Relaxed structures from a DFT study of an adatom of Li on free-standing monolayer 1T-PtSe2

They can include metastable forms and reference structures, such as a clean host or a free molecule. Learned potentials proposed many of the starting structures, and made any amorphous part.

A slab (LiPt25Se50, charge +1), relaxed in r2SCAN+rVV10:
76
Lattice="18.4222 0 0 -9.2111 15.9541 0 0 0 19" pbc="T T F"
Se 1.843 1.064 7.448
Se 5.511 1.051 7.439
Se 9.213 1.056 7.417
Se 12.914 1.051 7.439
Se 3.666 4.246 7.439
Se 14.759 4.247 7.44
Se 7.364 4.251 7.406
Se 11.062 4.251 7.405
Se -1.834 7.447 7.438
Se 1.837 7.447 7.438
Se 5.522 7.45 7.416
Se 12.904 7.45 7.416
Se 9.213 7.453 7.405
Se -3.679 10.642 7.438
Se 0.001 10.637 7.443
Se 3.682 10.642 7.438
Se 7.368 10.658 7.439
Se 11.058 10.659 7.44
Se -1.843 13.821 7.438
Se 1.846 13.821 7.439
Se 9.213 13.827 7.45
Se 16.582 1.064 7.45
Se 0.001 4.252 7.451
Se -5.528 13.828 7.451
Se 5.53 13.829 7.451
Pt 5.533 3.194 8.745
Pt 9.213 3.192 8.73
Pt 12.893 3.194 8.746
Pt 7.371 6.382 8.73
Pt 11.054 6.382 8.73
Pt 9.213 9.568 8.744
Pt 0.002 0 8.767
Pt 3.696 0.009 8.779
Pt 7.372 0.001 8.752
Pt 11.053 0.001 8.752
Pt 14.729 0.01 8.78
Pt 1.856 3.196 8.78
Pt 16.569 3.196 8.78
Pt -3.685 6.384 8.752
Pt 0.002 6.384 8.77
Pt 3.688 6.384 8.751
Pt -5.525 9.571 8.752
Pt -1.84 9.573 8.765
Pt 1.843 9.573 8.764
Pt 5.528 9.571 8.751
Pt 7.373 12.75 8.779
Pt 11.053 12.75 8.781
Pt -3.681 12.763 8.77
Pt 0.001 12.764 8.765
Pt 3.684 12.763 8.771
Se 0.001 2.142 10.113
Se 3.704 2.138 10.098
Se 7.377 2.137 10.065
Se 11.048 2.137 10.066
Se 14.721 2.138 10.099
Se -1.85 5.327 10.094
Se 1.853 5.327 10.093
Se 5.539 5.32 10.065
Se 9.213 5.319 10.052
Se 12.886 5.32 10.065
Se -3.691 8.505 10.077
Se 0.002 8.51 10.091
Se 3.694 8.505 10.076
Se 7.375 8.499 10.064
Se 11.05 8.499 10.065
Se -5.522 11.688 10.095
Se -1.84 11.7 10.091
Se 1.843 11.7 10.091
Se 5.526 11.688 10.094
Se 9.212 11.679 10.098
Se -7.354 14.884 10.113
Se -3.672 14.895 10.094
Se 0.001 14.9 10.078
Se 3.674 14.895 10.095
Se 7.357 14.883 10.114
Li -0.002 0 11.595

A slab (LiPt25Se50, charge +1), relaxed in r2SCAN+rVV10:
76
Lattice="18.4222 0 0 -9.2111 15.9541 0 0 0 19" pbc="T T F"
Se 1.84 1.064 7.392
Se 5.524 1.057 7.373
Se 9.215 1.057 7.373
Se 12.9 1.062 7.391
Se 16.581 1.064 7.376
Se 3.659 4.239 7.389
Se 11.079 4.24 7.387
Se -0.001 4.253 7.392
Se 7.369 4.251 7.356
Se 14.742 4.253 7.393
Se -1.841 7.444 7.386
Se 1.835 7.446 7.374
Se 5.524 7.447 7.356
Se 9.215 7.447 7.356
Se 12.905 7.446 7.374
Se -3.681 10.637 7.381
Se -0.002 10.637 7.381
Se 3.681 10.642 7.373
Se 11.059 10.643 7.373
Se 7.37 10.666 7.386
Se -5.527 13.828 7.384
Se -1.841 13.825 7.38
Se 1.844 13.828 7.384
Se 5.528 13.83 7.39
Se 9.212 13.831 7.391
Pt 3.689 0.001 8.709
Pt 7.37 0 8.7
Pt 11.05 0.001 8.709
Pt -1.84 3.196 8.712
Pt 1.856 3.199 8.727
Pt 5.529 3.192 8.689
Pt 9.21 3.192 8.689
Pt 12.884 3.198 8.725
Pt -3.686 6.385 8.711
Pt 0.003 6.385 8.711
Pt 3.687 6.383 8.689
Pt 7.37 6.382 8.679
Pt 11.052 6.383 8.689
Pt -5.525 9.573 8.7
Pt -1.841 9.574 8.707
Pt 1.843 9.573 8.701
Pt 5.527 9.571 8.688
Pt 9.212 9.571 8.688
Pt 7.369 12.749 8.724
Pt -7.366 12.76 8.709
Pt -3.683 12.763 8.706
Pt 0 12.763 8.706
Pt 3.683 12.76 8.708
Pt -9.205 15.952 8.711
Pt 5.523 15.952 8.71
Se 3.703 2.13 10.036
Se 7.37 2.136 10.012
Se 11.038 2.13 10.035
Se -1.841 5.323 10.039
Se 1.854 5.332 10.037
Se 5.534 5.322 10.011
Se 9.205 5.322 10.011
Se 12.885 5.331 10.036
Se -3.687 8.511 10.031
Se 0.004 8.512 10.031
Se 3.693 8.505 10.011
Se 7.37 8.502 10.01
Se 11.046 8.505 10.011
Se -5.526 11.696 10.03
Se -1.842 11.701 10.031
Se 1.843 11.697 10.03
Se 5.521 11.685 10.034
Se 9.218 11.684 10.035
Se -7.363 14.888 10.038
Se -3.68 14.893 10.03
Se -0.002 14.893 10.029
Se 3.68 14.888 10.037
Se -0.009 2.121 10.055
Se 14.749 2.122 10.051
Se 7.371 14.902 10.051
Li 16.569 1.058 11.644

A slab (LiPt25Se50, net moment 1 μB), relaxed in r2SCAN+rVV10:
76
Lattice="18.4222 0 0 -9.2111 15.9541 0 0 0 19" pbc="T T F"
Se 1.834 1.062 7.418
Se 5.522 1.056 7.388
Se 9.22 1.056 7.388
Se 12.908 1.062 7.419
Se 16.582 1.064 7.413
Se -0.005 4.247 7.418
Se 14.746 4.247 7.419
Se 3.702 4.264 7.364
Se 7.37 4.255 7.361
Se 11.037 4.266 7.362
Se -1.84 7.444 7.402
Se 1.834 7.444 7.389
Se 5.529 7.446 7.361
Se 9.212 7.446 7.361
Se 12.907 7.444 7.389
Se -3.68 10.637 7.396
Se -0.001 10.638 7.396
Se 3.683 10.646 7.389
Se 7.37 10.62 7.365
Se 11.059 10.646 7.389
Se -5.526 13.828 7.401
Se -1.84 13.824 7.396
Se 1.846 13.828 7.402
Se 5.532 13.837 7.418
Se 9.21 13.836 7.417
Pt 0.004 -0.001 8.744
Pt 3.689 0.001 8.727
Pt 7.371 0.001 8.713
Pt 11.053 0.001 8.728
Pt 14.738 -0.001 8.745
Pt -1.84 3.193 8.745
Pt 1.87 3.205 8.73
Pt 5.527 3.192 8.697
Pt 9.214 3.193 8.697
Pt 12.871 3.206 8.73
Pt -3.685 6.383 8.728
Pt 0.004 6.383 8.728
Pt 3.687 6.38 8.698
Pt 7.371 6.382 8.686
Pt 11.054 6.38 8.697
Pt -5.526 9.572 8.713
Pt -1.84 9.573 8.723
Pt 1.845 9.572 8.713
Pt 5.53 9.573 8.698
Pt 9.211 9.574 8.698
Pt 7.371 12.734 8.731
Pt -7.366 12.761 8.728
Pt -3.682 12.763 8.722
Pt 0.002 12.763 8.723
Pt 3.686 12.761 8.728
Se 3.706 2.133 10.046
Se 7.371 2.136 10.025
Se 11.035 2.134 10.046
Se 1.86 5.331 10.046
Se 5.533 5.321 10.014
Se 9.209 5.321 10.014
Se 12.881 5.332 10.046
Se -3.687 8.512 10.045
Se 0.006 8.512 10.045
Se 3.694 8.505 10.025
Se 7.371 8.504 10.014
Se 11.047 8.505 10.025
Se -5.524 11.694 10.045
Se -1.84 11.7 10.047
Se 1.843 11.695 10.045
Se 5.525 11.68 10.046
Se 9.218 11.681 10.046
Se -3.677 14.893 10.044
Se -0.004 14.893 10.045
Se -0.028 2.11 10.098
Se 14.772 2.109 10.101
Se -1.84 5.325 10.06
Se -7.361 14.887 10.059
Se 3.68 14.887 10.06
Se 7.371 14.922 10.096
Li 16.579 1.059 11.639

A slab (LiPt25Se50, net moment 1 μB), relaxed in r2SCAN+rVV10:
76
Lattice="18.4222 0 0 -9.2111 15.9541 0 0 0 19" pbc="T T F"
Se 9.215 1.066 7.522
Se 12.907 1.059 7.539
Se 16.469 1.129 7.477
Se 14.749 4.248 7.539
Se 7.363 4.25 7.53
Se 11.055 4.254 7.521
Se -1.837 7.444 7.547
Se 1.845 7.44 7.541
Se 5.529 7.445 7.531
Se 12.896 7.442 7.522
Se 9.213 7.454 7.53
Se 0.006 10.633 7.547
Se 3.691 10.638 7.541
Se 1.846 13.825 7.546
Se 1.867 1.039 7.581
Se 5.515 1.049 7.56
Se 0.004 4.245 7.552
Se 3.677 4.239 7.553
Se -3.677 10.638 7.56
Se 7.379 10.651 7.553
Se 11.061 10.655 7.56
Se -5.52 13.824 7.588
Se -1.839 13.821 7.56
Se 5.538 13.83 7.552
Se 9.245 13.819 7.581
Pt 9.213 3.192 8.849
Pt 11.054 6.381 8.849
Pt 3.705 -0.002 8.916
Pt 11.048 0 8.862
Pt 14.725 0.015 8.872
Pt 1.857 3.187 8.883
Pt 5.533 3.187 8.869
Pt 12.89 3.195 8.852
Pt 16.562 3.197 8.872
Pt -3.686 6.388 8.862
Pt 0.004 6.378 8.87
Pt 3.69 6.378 8.862
Pt 7.372 6.381 8.852
Pt -5.515 9.562 8.871
Pt -1.833 9.569 8.875
Pt 1.85 9.569 8.866
Pt 5.533 9.571 8.862
Pt 9.218 9.57 8.869
Pt -7.357 12.748 8.916
Pt -3.673 12.758 8.897
Pt 0.009 12.759 8.875
Pt 3.691 12.763 8.87
Pt 7.381 12.754 8.883
Pt -9.204 15.951 8.855
Pt -1.827 15.951 8.871
Se -0.012 2.141 10.19
Se 3.697 2.135 10.215
Se 7.382 2.129 10.185
Se 11.05 2.131 10.175
Se 14.721 2.138 10.192
Se -1.842 5.325 10.201
Se 1.851 5.324 10.198
Se 5.537 5.319 10.185
Se 9.214 5.318 10.176
Se 12.891 5.321 10.175
Se -3.676 8.509 10.201
Se 0.011 8.503 10.193
Se 3.696 8.503 10.184
Se 7.374 8.501 10.184
Se 11.059 8.498 10.185
Se -5.506 11.678 10.225
Se -1.826 11.691 10.208
Se 1.853 11.694 10.193
Se 5.526 11.691 10.197
Se 9.212 11.686 10.215
Se -3.654 14.885 10.225
Se 0.005 14.885 10.201
Se 3.679 14.888 10.201
Se 7.352 14.896 10.19
Se -7.185 14.785 10.364
Li -9.119 15.903 11.523

A slab (LiPt25Se50, net moment 1 μB), relaxed in r2SCAN+rVV10:
76
Lattice="18.4222 0 0 -9.2111 15.9541 0 0 0 19" pbc="T T F"
Se 9.213 1.056 7.436
Se 3.678 4.259 7.447
Se 7.383 4.261 7.418
Se 11.043 4.261 7.419
Se 5.521 7.448 7.434
Se 9.213 7.432 7.419
Se 12.904 7.448 7.436
Se 7.365 10.643 7.448
Se 1.85 1.067 7.484
Se 5.521 1.052 7.454
Se 12.903 1.053 7.454
Se 16.576 1.068 7.486
Se 0.001 4.25 7.487
Se 14.75 4.258 7.452
Se -1.832 7.447 7.466
Se 1.834 7.447 7.465
Se -3.678 10.644 7.467
Se 0.001 10.637 7.47
Se 3.68 10.644 7.465
Se 11.061 10.646 7.451
Se -5.528 13.827 7.488
Se -1.844 13.819 7.466
Se 1.846 13.819 7.465
Se 5.531 13.828 7.486
Se 9.213 13.822 7.488
Pt 7.37 6.381 8.749
Pt 0.002 0.005 8.793
Pt 3.706 0.017 8.808
Pt 7.371 0.001 8.775
Pt 11.053 0.001 8.775
Pt 14.72 0.017 8.807
Pt 1.871 3.201 8.804
Pt 5.527 3.191 8.762
Pt 9.213 3.191 8.751
Pt 12.898 3.191 8.764
Pt 16.555 3.2 8.808
Pt -3.684 6.383 8.776
Pt 0.001 6.383 8.8
Pt 3.686 6.383 8.773
Pt 11.055 6.381 8.751
Pt -5.526 9.573 8.775
Pt -1.841 9.573 8.792
Pt 1.843 9.573 8.791
Pt 5.528 9.573 8.773
Pt 9.213 9.573 8.762
Pt 7.374 12.735 8.804
Pt 11.051 12.736 8.808
Pt -3.681 12.763 8.802
Pt 0.001 12.763 8.792
Pt 3.684 12.763 8.8
Se 0.002 2.142 10.144
Se 3.699 2.136 10.132
Se 7.376 2.137 10.083
Se 11.048 2.136 10.084
Se 14.727 2.134 10.135
Se -1.853 5.332 10.124
Se 1.857 5.333 10.122
Se 5.538 5.319 10.08
Se 9.212 5.318 10.068
Se 12.886 5.319 10.083
Se -3.69 8.504 10.104
Se 0.002 8.511 10.119
Se 3.693 8.504 10.102
Se 7.375 8.499 10.08
Se 11.05 8.499 10.082
Se -5.52 11.684 10.125
Se -1.838 11.698 10.121
Se 1.841 11.698 10.119
Se 5.522 11.683 10.123
Se 9.211 11.682 10.131
Se -7.358 14.889 10.14
Se -3.666 14.895 10.124
Se 0.001 14.9 10.103
Se 3.669 14.895 10.123
Se 7.359 14.888 10.138
Li 0 0.006 11.582

A slab (LiPt25Se50, charge +1), relaxed in HSE06:
76
Lattice="18.4601 0 0 -9.23 15.9869 0 0 0 19" pbc="T T F"
Se 1.845 1.066 7.423
Se 5.535 1.059 7.407
Se 9.234 1.059 7.406
Se 12.924 1.065 7.421
Se 16.615 1.066 7.402
Se 3.664 4.247 7.422
Se 11.103 4.248 7.42
Se 0 4.262 7.422
Se 7.384 4.26 7.389
Se 14.77 4.262 7.42
Se -1.845 7.459 7.417
Se 1.839 7.461 7.407
Se 5.535 7.462 7.389
Se 9.233 7.463 7.389
Se 12.93 7.461 7.406
Se -3.69 10.659 7.415
Se -0.001 10.659 7.415
Se 3.688 10.664 7.407
Se 7.384 10.691 7.422
Se 11.081 10.665 7.407
Se -5.539 13.856 7.418
Se -1.846 13.853 7.415
Se 1.848 13.856 7.417
Se 5.539 13.857 7.422
Se 9.23 13.857 7.423
Pt 3.696 0 8.721
Pt 7.384 0 8.712
Pt 11.073 0 8.72
Pt -1.846 3.202 8.718
Pt 1.858 3.204 8.74
Pt 5.54 3.198 8.701
Pt 9.228 3.198 8.7
Pt 12.911 3.204 8.737
Pt -3.694 6.398 8.72
Pt 0.003 6.398 8.721
Pt 3.694 6.396 8.701
Pt 7.384 6.395 8.69
Pt 11.074 6.396 8.7
Pt -5.538 9.592 8.712
Pt -1.846 9.593 8.718
Pt 1.846 9.592 8.712
Pt 5.538 9.59 8.7
Pt 9.23 9.59 8.7
Pt -7.382 12.786 8.721
Pt -3.691 12.789 8.719
Pt 0 12.789 8.718
Pt 3.691 12.786 8.72
Pt 7.384 12.776 8.739
Pt -9.226 15.985 8.719
Pt 5.534 15.985 8.718
Se -0.016 2.123 10.04
Se 3.709 2.134 10.026
Se 7.384 2.142 10
Se 11.06 2.135 10.023
Se 14.783 2.124 10.037
Se -1.846 5.332 10.025
Se 1.857 5.342 10.025
Se 5.545 5.333 10.001
Se 9.224 5.333 10
Se 12.912 5.342 10.023
Se -3.695 8.527 10.019
Se 0.004 8.528 10.02
Se 3.701 8.521 10.001
Se 7.384 8.519 10
Se 11.067 8.521 10
Se -5.538 11.72 10.02
Se -1.846 11.724 10.021
Se 1.847 11.72 10.02
Se 5.532 11.708 10.025
Se 9.236 11.708 10.025
Se -7.381 14.92 10.026
Se -3.689 14.924 10.02
Se -0.002 14.924 10.019
Se 3.69 14.92 10.025
Se 7.384 14.94 10.04
Li 16.615 1.064 11.611

A slab (LiPt25Se50, net moment 1 μB), relaxed in HSE06:
76
Lattice="18.4601 0 0 -9.23 15.9869 0 0 0 19" pbc="T T F"
Se 7.4 4.271 7.448
Se 11.06 4.272 7.448
Se 1.857 1.072 7.506
Se 5.531 1.053 7.482
Se 9.231 1.058 7.467
Se 12.93 1.053 7.484
Se 16.604 1.073 7.506
Se 0 4.26 7.516
Se 3.685 4.269 7.476
Se 14.78 4.266 7.48
Se 9.231 7.445 7.45
Se -1.836 7.463 7.495
Se 1.837 7.462 7.495
Se 5.533 7.464 7.465
Se 12.929 7.464 7.466
Se -3.686 10.666 7.496
Se 0 10.658 7.5
Se 3.686 10.666 7.495
Se 7.377 10.664 7.477
Se 11.084 10.669 7.481
Se -1.849 13.846 7.495
Se 1.85 13.846 7.495
Se 9.231 13.845 7.508
Se -5.54 13.856 7.514
Se 5.541 13.857 7.516
Pt 0 0.004 8.786
Pt 3.71 0.017 8.813
Pt 7.385 0.001 8.782
Pt 11.075 0.001 8.783
Pt 14.75 0.018 8.814
Pt 1.874 3.207 8.811
Pt 5.537 3.197 8.769
Pt 9.231 3.198 8.76
Pt 12.924 3.197 8.771
Pt 16.588 3.206 8.813
Pt -3.693 6.396 8.783
Pt 0 6.396 8.808
Pt 3.693 6.396 8.781
Pt 7.385 6.394 8.759
Pt 11.077 6.394 8.759
Pt -5.538 9.592 8.783
Pt -1.845 9.592 8.8
Pt 1.846 9.592 8.799
Pt 5.539 9.592 8.782
Pt 9.23 9.594 8.769
Pt -3.69 12.789 8.808
Pt 0 12.789 8.8
Pt 3.691 12.789 8.809
Pt 7.39 12.762 8.812
Pt 11.071 12.765 8.814
Se -0.002 2.137 10.121
Se 3.705 2.139 10.115
Se 7.39 2.14 10.068
Se 11.071 2.14 10.069
Se 14.758 2.137 10.119
Se -1.858 5.341 10.109
Se 1.859 5.341 10.108
Se 5.548 5.329 10.066
Se 9.231 5.329 10.056
Se 12.913 5.329 10.068
Se -3.7 8.522 10.089
Se 0 8.529 10.106
Se 3.7 8.522 10.088
Se 7.389 8.518 10.066
Se 11.072 8.518 10.067
Se -5.534 11.708 10.109
Se -1.843 11.723 10.106
Se 1.844 11.722 10.106
Se 5.534 11.708 10.109
Se 9.23 11.708 10.115
Se -7.381 14.924 10.119
Se -3.677 14.927 10.108
Se 0 14.93 10.088
Se 3.677 14.927 10.109
Se 7.381 14.925 10.119
Li -0.002 0.009 11.552

A slab (LiPt25Se50, charge -1), relaxed in r2SCAN+rVV10:
76
Lattice="18.4222 0 0 -9.2111 15.9541 0 0 0 19" pbc="T T F"
Se 16.23 1.267 7.496
Se 12.853 1.073 7.73
Se 14.709 4.288 7.73
Se 5.498 1.047 7.842
Se 9.201 1.082 7.76
Se 0.01 4.24 7.756
Se 3.685 4.232 7.811
Se 7.343 4.255 7.799
Se 11.016 4.277 7.754
Se -1.849 7.45 7.771
Se 1.852 7.437 7.768
Se 5.529 7.445 7.787
Se 12.875 7.446 7.76
Se 9.199 7.469 7.799
Se -3.68 10.646 7.831
Se 0.007 10.633 7.779
Se 3.697 10.633 7.768
Se 7.389 10.648 7.811
Se 11.054 10.671 7.842
Se -1.848 13.82 7.831
Se 1.836 13.832 7.771
Se 5.545 13.827 7.755
Se 1.89 0.983 7.888
Se -5.504 13.815 7.922
Se 9.306 13.827 7.887
Pt 14.695 0.034 9.034
Pt 18.368 0.032 9.015
Pt 12.87 3.207 9.049
Pt 16.531 3.213 9.034
Pt 11.034 0.006 9.088
Pt 1.844 3.171 9.118
Pt 5.52 3.185 9.148
Pt 9.198 3.198 9.102
Pt 0 6.371 9.082
Pt 3.684 6.376 9.109
Pt 7.362 6.386 9.119
Pt 11.041 6.391 9.102
Pt 14.724 6.397 9.088
Pt -5.513 9.561 9.135
Pt -1.827 9.564 9.117
Pt 1.853 9.567 9.094
Pt 5.532 9.577 9.109
Pt 9.214 9.583 9.147
Pt 0.016 12.756 9.117
Pt 3.694 12.77 9.082
Pt 7.388 12.773 9.117
Pt -1.825 15.949 9.135
Pt -3.654 12.747 9.198
Pt -7.32 12.74 9.257
Pt -5.481 15.925 9.257
Se -0.067 2.125 10.342
Se 7.338 14.951 10.342
Se 11.051 2.134 10.398
Se 14.707 2.146 10.355
Se -1.845 5.323 10.411
Se 1.831 5.321 10.422
Se 5.523 5.326 10.45
Se 9.206 5.322 10.438
Se 12.889 5.318 10.398
Se 0.018 8.492 10.418
Se 3.687 8.508 10.425
Se 7.361 8.51 10.45
Se 1.866 11.694 10.418
Se 5.519 11.71 10.422
Se 3.68 14.892 10.411
Se 3.674 2.142 10.494
Se 7.381 2.124 10.451
Se -3.664 8.51 10.455
Se 11.063 8.501 10.451
Se -5.471 11.641 10.531
Se -1.788 11.669 10.474
Se 9.194 11.703 10.494
Se -3.605 14.873 10.531
Se 0.01 14.874 10.455
Se -6.868 14.602 10.879
Li -8.917 15.785 11.504

A slab (LiPt25Se50, charge -1, net moment 2 μB), relaxed in r2SCAN+rVV10:
76
Lattice="18.4222 0 0 -9.2111 15.9541 0 0 0 19" pbc="T T F"
Se 9.211 1.069 7.536
Se 16.461 1.134 7.495
Se 3.699 4.264 7.535
Se 7.373 4.259 7.538
Se 11.025 4.273 7.518
Se 5.526 7.445 7.536
Se 9.21 7.441 7.538
Se 12.892 7.444 7.536
Se 7.37 10.623 7.536
Se 1.862 1.046 7.597
Se 5.509 1.049 7.571
Se 12.9 1.062 7.554
Se -0.001 4.246 7.57
Se 14.744 4.253 7.553
Se -1.841 7.45 7.562
Se 1.836 7.444 7.555
Se -3.68 10.642 7.578
Se 0 10.637 7.564
Se 3.684 10.644 7.556
Se 11.058 10.661 7.572
Se -5.524 13.826 7.604
Se -1.844 13.822 7.577
Se 1.84 13.825 7.563
Se 5.535 13.832 7.572
Se 9.238 13.82 7.599
Pt -0.002 0.004 8.866
Pt 3.7 0.004 8.931
Pt 7.379 0.001 8.885
Pt 11.042 0.003 8.878
Pt 14.716 0.024 8.888
Pt 1.869 3.198 8.889
Pt 5.52 3.189 8.875
Pt 9.214 3.194 8.863
Pt 12.889 3.196 8.867
Pt 16.55 3.2 8.888
Pt -3.691 6.392 8.877
Pt -0.001 6.38 8.886
Pt 3.683 6.379 8.87
Pt 7.367 6.384 8.862
Pt 11.053 6.38 8.863
Pt -5.522 9.565 8.886
Pt -1.838 9.572 8.893
Pt 1.846 9.572 8.881
Pt 5.529 9.578 8.87
Pt 9.211 9.58 8.876
Pt 7.377 12.737 8.891
Pt -3.679 12.761 8.915
Pt 0.003 12.762 8.893
Pt 3.687 12.767 8.887
Pt 11.059 12.75 8.932
Se -0.037 2.139 10.212
Se 3.687 2.136 10.231
Se 7.377 2.133 10.195
Se 11.046 2.132 10.19
Se 14.744 2.126 10.23
Se -1.849 5.329 10.216
Se 1.849 5.331 10.21
Se 5.528 5.32 10.185
Se 9.211 5.32 10.185
Se 12.889 5.325 10.189
Se -3.681 8.513 10.219
Se 0.007 8.507 10.21
Se 3.691 8.506 10.198
Se 7.369 8.509 10.186
Se 11.054 8.5 10.196
Se -5.512 11.682 10.241
Se -1.83 11.694 10.228
Se 1.848 11.697 10.21
Se 5.52 11.691 10.213
Se 9.207 11.694 10.234
Se -3.66 14.889 10.241
Se -0.002 14.888 10.218
Se 3.674 14.893 10.217
Se 7.344 14.918 10.208
Se -7.204 14.796 10.373
Li -9.156 15.923 11.505

A slab (LiPt25Se50, charge -1, net moment 2 μB), relaxed in HSE06:
76
Lattice="18.4601 0 0 -9.23 15.9869 0 0 0 19" pbc="T T F"
Se 16.456 1.157 7.517
Se 9.225 1.07 7.61
Se 12.908 1.065 7.612
Se 0.001 4.255 7.631
Se 3.72 4.274 7.602
Se 7.381 4.267 7.614
Se 11.039 4.285 7.586
Se 14.762 4.277 7.612
Se -1.847 7.464 7.624
Se 1.843 7.457 7.619
Se 5.541 7.459 7.607
Se 9.226 7.462 7.614
Se 12.917 7.463 7.61
Se 7.389 10.63 7.602
Se -3.689 10.666 7.649
Se 0 10.658 7.628
Se 3.694 10.663 7.619
Se -1.852 13.849 7.649
Se 1.843 13.855 7.624
Se 5.546 13.859 7.631
Se 1.883 1.036 7.672
Se 5.518 1.052 7.65
Se 11.078 10.683 7.65
Se 9.275 13.839 7.672
Se -5.532 13.852 7.695
Pt 7.39 -0.001 8.937
Pt 11.066 0.003 8.921
Pt 14.739 0.027 8.913
Pt 18.447 0.008 8.878
Pt 1.871 3.2 8.932
Pt 5.532 3.197 8.93
Pt 9.23 3.2 8.914
Pt 12.907 3.206 8.904
Pt 16.576 3.21 8.914
Pt 0 6.392 8.925
Pt 3.69 6.39 8.917
Pt 7.381 6.397 8.915
Pt 11.074 6.394 8.914
Pt 14.761 6.402 8.922
Pt -5.534 9.588 8.937
Pt -1.841 9.59 8.936
Pt 1.85 9.59 8.922
Pt 5.542 9.598 8.917
Pt 9.228 9.598 8.93
Pt 0.005 12.787 8.936
Pt 3.695 12.792 8.925
Pt 7.394 12.767 8.932
Pt -7.369 12.773 9
Pt -3.682 12.784 8.974
Pt -5.516 15.983 9
Se -0.056 2.127 10.21
Se 7.392 2.135 10.229
Se 11.07 2.136 10.215
Se 14.77 2.131 10.229
Se -1.852 5.339 10.233
Se 1.848 5.34 10.231
Se 5.536 5.332 10.216
Se 9.229 5.33 10.214
Se 12.916 5.332 10.215
Se -3.688 8.526 10.238
Se 0.008 8.523 10.228
Se 3.696 8.525 10.22
Se 7.381 8.527 10.216
Se 11.078 8.518 10.229
Se 1.854 11.719 10.228
Se 5.53 11.718 10.231
Se 0.003 14.918 10.238
Se 3.68 14.922 10.233
Se 7.361 14.972 10.209
Se 3.696 2.146 10.259
Se -5.514 11.692 10.28
Se -1.825 11.712 10.254
Se 9.22 11.714 10.259
Se -3.652 14.917 10.28
Se -7.164 14.795 10.456
Li -9.154 15.943 11.483

A slab (LiPt25Se50, charge -2, net moment 1 μB), relaxed in r2SCAN+rVV10:
76
Lattice="18.4222 0 0 -9.2111 15.9541 0 0 0 19" pbc="T T F"
Se 16.217 1.274 7.505
Se 12.854 1.072 7.741
Se 10.992 4.291 7.749
Se 14.71 4.289 7.742
Se 9.199 1.079 7.771
Se 0.012 4.238 7.773
Se 3.701 4.247 7.803
Se 7.352 4.259 7.81
Se 1.847 7.439 7.778
Se 5.531 7.443 7.787
Se 12.877 7.45 7.772
Se -1.844 7.453 7.782
Se 9.2 7.459 7.811
Se -3.679 10.649 7.848
Se 0.007 10.634 7.791
Se 3.694 10.637 7.778
Se 7.384 10.627 7.801
Se -1.85 13.818 7.848
Se 1.836 13.826 7.781
Se 5.548 13.826 7.773
Se 1.897 0.985 7.908
Se 5.492 1.044 7.863
Se 11.053 10.678 7.864
Se -5.503 13.815 7.947
Se 9.308 13.82 7.908
Pt 14.691 0.04 9.047
Pt 18.37 0.032 9.02
Pt 16.523 3.213 9.046
Pt 11.034 0.005 9.099
Pt 1.859 3.174 9.131
Pt 9.205 3.195 9.112
Pt 12.875 3.204 9.061
Pt 0.002 6.37 9.095
Pt 3.683 6.373 9.116
Pt 7.36 6.388 9.129
Pt 11.048 6.386 9.113
Pt 14.725 6.398 9.1
Pt -1.826 9.563 9.132
Pt 1.853 9.567 9.106
Pt 5.534 9.58 9.116
Pt 0.018 12.756 9.131
Pt 3.697 12.77 9.095
Pt 7.393 12.758 9.131
Pt 5.511 3.183 9.16
Pt -5.513 9.562 9.151
Pt 9.211 9.593 9.161
Pt -3.653 12.747 9.22
Pt -1.825 15.949 9.15
Pt -7.32 12.741 9.283
Pt -5.482 15.925 9.283
Se -0.083 2.117 10.358
Se 11.054 2.131 10.409
Se 14.738 2.129 10.393
Se -1.844 5.321 10.423
Se 1.831 5.323 10.437
Se 9.21 5.319 10.442
Se 12.894 5.318 10.41
Se 0.019 8.492 10.431
Se 3.69 8.507 10.434
Se 1.867 11.694 10.431
Se 5.518 11.709 10.437
Se 3.681 14.893 10.423
Se 7.337 14.969 10.358
Se 3.666 2.138 10.524
Se 7.388 2.124 10.463
Se 5.519 5.325 10.453
Se -3.663 8.51 10.47
Se 7.36 8.514 10.453
Se 11.067 8.495 10.464
Se -1.784 11.668 10.492
Se 9.194 11.712 10.525
Se 0.011 14.873 10.469
Se -5.469 11.639 10.555
Se -3.601 14.873 10.554
Se -6.878 14.609 10.909
Li -8.94 15.794 11.495
